Relaxed point defects in SnTi3Dy4O14 (R-3m)

Each is one defect in a periodic cell, named by the atoms that it adds and removes. Nearby atoms may have rearranged, and its site needn't be the most stable one. Unless it was free, the lattice is the bulk crystal's, which may come from another functional.

One O vacancy (Dy16O55Sn4Ti12), relaxed in r2SCAN:
87
Lattice="-7.192 -4.1523 5.8574 0 8.3046 5.8574 -7.192 4.1523 -5.8574" pbc="T T T"
Ti -8.921 5.245 -2.961
Ti -7.2 2.048 -2.857
O -7.102 5.782 -2.747
O -8.611 3.349 -2.502
O -5.618 3.279 -2.523
O -5.106 5.349 -1.061
O -9.136 5.43 -1.002
O -7.194 1.861 -0.943
O -3.536 2.102 -0.769
O -7.16 8.284 -0.767
O -10.685 2.015 -0.745
Dy -5.387 3.142 -0.168
Dy -8.952 3.29 -0.165
Dy -3.647 0.022 -0.013
Sn -3.62 6.24 0.007
Sn -10.762 6.251 -0.001
Sn -7.2 12.42 -0.001
Dy -1.78 3.082 0.125
Sn -7.396 0.116 0.347
Dy -7.198 6.316 0.272
Dy -5.474 9.302 0.272
O -7.13 4.18 0.741
O -12.779 0.803 0.925
O -10.682 4.435 0.925
O -1.576 0.881 0.953
O -5.513 0.953 0.989
O -3.619 4.44 0.982
O -5.14 7.118 1.036
O -9.246 7.167 1.027
O -7.235 10.65 1.027
O -10.632 0.352 2.345
O -9.219 2.801 2.345
O -12.132 2.85 2.437
O -2.1 2.937 2.489
O -7.197 6.663 2.533
O -5.774 9.127 2.533
O -3.536 0.351 2.56
O -5.024 2.912 2.618
O -8.653 9.146 2.679
Dy -10.552 -2.01 2.915
Ti -12.491 0.968 2.856
Ti -5.286 1.004 2.912
Dy -7.132 3.913 2.915
Dy -14.095 3.984 2.921
Ti -10.682 4.103 2.856
Ti -3.622 4.177 2.925
Ti -12.601 7.177 2.896
Ti -1.834 7.274 2.925
Dy -10.715 10.337 2.898
Ti -8.922 0.997 3.037
Ti -8.971 7.285 3
O -12.156 5.333 3.111
Ti -5.432 7.287 3.105
O -8.579 -0.864 3.336
O -5.667 -0.882 3.343
O -7.139 1.631 3.336
O -9.246 5.299 3.334
O -2.203 5.423 3.348
O -5.072 5.397 3.413
O -10.803 7.857 3.356
O -3.615 7.92 3.413
O -10.782 3.821 4.796
O -7.146 -2.392 4.886
O -9.215 1.166 4.889
O -5.099 1.153 4.886
O -3.561 3.856 4.852
O -12.868 7.271 4.855
O -8.806 7.373 4.915
O -1.526 7.382 4.852
O -5.771 7.483 4.938
O -7.186 4.085 5.088
Dy -1.839 5.212 5.634
Dy -5.353 -1.064 5.741
Dy -9.013 5.168 5.689
Dy -10.923 8.182 5.693
Dy -5.44 5.221 5.844
Dy -7.156 2.074 5.983
O -7.119 -0.044 6.61
O -10.782 6.158 6.599
O -3.587 6.221 6.568
O -9.252 2.988 6.84
O -5.148 2.998 6.811
O -7.179 6.371 6.847
O -7.191 2.424 8.347
O -5.67 4.96 8.417
O -8.631 4.969 8.475
Ti -7.11 6.15 8.77
